Relaxed structures: P63/mmc AlTi4N3(0001) on Fm-3m TiC(100)

6 cells of AlTi4N3(0001) on 5 of TiC(100), with [11-20] along [011]; the film is strained by +2.7% and −1.2% in the plane and −0.4% along its normal. The learned potential PET-MAD placed the film on the substrate, for up to three pairs of terminations. DFT then relaxed up to 6 Å on each side of the interface, with the rest of the substrate held and the rest of the film rigid, and the same atoms of each slab alone.

The interface (6 Al, 30 C, 18 N and 54 Ti atoms), relaxed in r2SCAN+rVV10:
108
Lattice="3.0589 0 0 0 15.2945 0 0 0 35.84" pbc="T T F"
C 3.058 0 6.725
C 3.058 3.059 6.725
C 3.058 6.118 6.725
C 3.058 9.177 6.725
C 3.058 12.236 6.725
Ti 1.528 1.53 6.826
Ti 1.528 4.589 6.826
Ti 1.528 7.648 6.826
Ti 1.528 10.707 6.826
Ti 1.528 13.766 6.826
Ti 3.058 0.002 8.915
C 1.528 1.529 8.899
Ti 3.058 3.061 8.915
C 1.528 4.588 8.899
Ti 3.058 6.12 8.915
C 1.528 7.647 8.899
Ti 3.058 9.178 8.915
C 1.528 10.706 8.899
Ti 3.058 12.237 8.915
C 1.528 13.764 8.899
C 3.059 -0.001 11.052
Ti 1.528 1.532 11.06
C 3.059 3.058 11.052
Ti 1.528 4.591 11.06
C 3.059 6.117 11.052
Ti 1.528 7.649 11.06
C 3.059 9.176 11.052
Ti 1.528 10.708 11.06
C 3.059 12.235 11.052
Ti 1.528 13.767 11.06
Ti 3.058 0.011 13.182
C 1.529 1.536 13.211
Ti 3.058 3.058 13.201
Ti 3.058 6.124 13.209
Ti 3.058 9.176 13.208
C 1.529 10.7 13.215
Ti 3.058 12.225 13.184
C 1.529 13.765 13.211
C 1.529 4.6 13.261
C 1.529 7.638 13.264
Ti 1.529 1.517 15.325
Ti 1.529 4.591 15.331
Ti 1.529 10.725 15.332
Ti 1.529 13.765 15.269
C 3.058 3.068 15.404
Ti 1.529 7.643 15.36
C 3.058 9.172 15.412
C 3.058 12.256 15.353
C 3.058 15.276 15.35
C 3.058 6.115 15.509
Ti 3.058 2.913 17.438
Ti 3.059 9.314 17.439
Ti 3.058 12.261 17.399
Ti 3.058 15.273 17.381
C 1.529 1.471 17.538
C 1.529 10.776 17.546
Ti 0 6.13 17.625
C 1.529 13.779 17.892
C 1.529 7.681 18.127
C 1.529 4.558 18.239
Ti 1.529 1.135 19.71
Ti 1.529 11.141 19.702
Ti 0 3.806 19.817
Ti 0 8.466 19.847
Ti 0 13.774 19.754
Ti 1.53 6.124 19.905
N 0 0.221 20.871
N 1.529 2.776 20.918
N 0 10.329 20.89
N 1.53 12.907 20.878
N 0 5.324 21.078
N 1.53 7.812 21.064
Ti 0 1.892 22.1
Ti 1.53 9.57 22.128
Ti 0 12.093 22.085
Ti 1.53 14.669 22.084
Ti 1.53 4.431 22.195
Ti 0 7.003 22.211
N 1.53 1.049 23.369
N 0 3.585 23.408
N 1.53 6.14 23.439
N 0 8.714 23.409
N 1.53 11.252 23.378
N 0 13.797 23.365
Ti 3.058 0.204 24.633
Ti 1.529 2.753 24.633
Ti 3.058 5.302 24.633
Ti 1.529 7.851 24.633
Ti 3.058 10.4 24.633
Ti 1.529 12.949 24.633
N 0.001 1.911 25.824
N 1.531 4.46 25.824
N 0.001 7.009 25.824
N 1.531 9.558 25.824
N 0.001 12.107 25.824
N 1.531 14.656 25.824
Ti 1.531 1.069 26.966
Ti 0.002 3.618 26.966
Ti 1.531 6.167 26.966
Ti 0.002 8.716 26.966
Ti 1.531 11.265 26.966
Ti 0.002 13.814 26.966
Al 0.009 0.252 29.18
Al 1.539 2.801 29.18
Al 0.009 5.35 29.18
Al 1.539 7.899 29.18
Al 0.009 10.448 29.18
Al 1.539 12.997 29.18

The strained slab of P63/mmc AlTi4N3(0001) alone (6 Al, 18 N and 24 Ti atoms), relaxed in r2SCAN+rVV10:
48
Lattice="3.0589 0 0 0 15.2945 0 0 0 22.4" pbc="T T F"
Ti 1.529 1.042 6.533
Ti 0 3.591 6.533
Ti 1.529 6.141 6.533
Ti 0 8.69 6.533
Ti 1.529 11.239 6.533
Ti 0 13.788 6.533
N 0 0.196 7.634
N 1.529 2.745 7.634
N 0 5.294 7.634
N 1.529 7.843 7.634
N 0 10.392 7.634
N 1.529 12.941 7.634
Ti 0 1.906 8.846
Ti 1.529 4.455 8.846
Ti 0 7.004 8.846
Ti 1.529 9.553 8.846
Ti 0 12.102 8.846
Ti 1.529 14.651 8.846
N 1.529 1.055 10.104
N 3.058 3.604 10.104
N 1.529 6.153 10.104
N 3.058 8.702 10.104
N 1.529 11.251 10.104
N 3.058 13.8 10.104
Ti 3.058 0.208 11.334
Ti 1.528 2.757 11.334
Ti 3.058 5.306 11.334
Ti 1.528 7.855 11.334
Ti 3.058 10.404 11.334
Ti 1.528 12.953 11.334
N 0.001 1.914 12.525
N 1.53 4.463 12.525
N 0.001 7.013 12.525
N 1.53 9.562 12.525
N 0.001 12.111 12.525
N 1.53 14.66 12.525
Ti 1.531 1.073 13.667
Ti 0.001 3.622 13.667
Ti 1.531 6.171 13.667
Ti 0.001 8.72 13.667
Ti 1.531 11.269 13.667
Ti 0.001 13.818 13.667
Al 0.009 0.256 15.881
Al 1.538 2.805 15.881
Al 0.009 5.354 15.881
Al 1.538 7.903 15.881
Al 0.009 10.452 15.881
Al 1.538 13.001 15.881
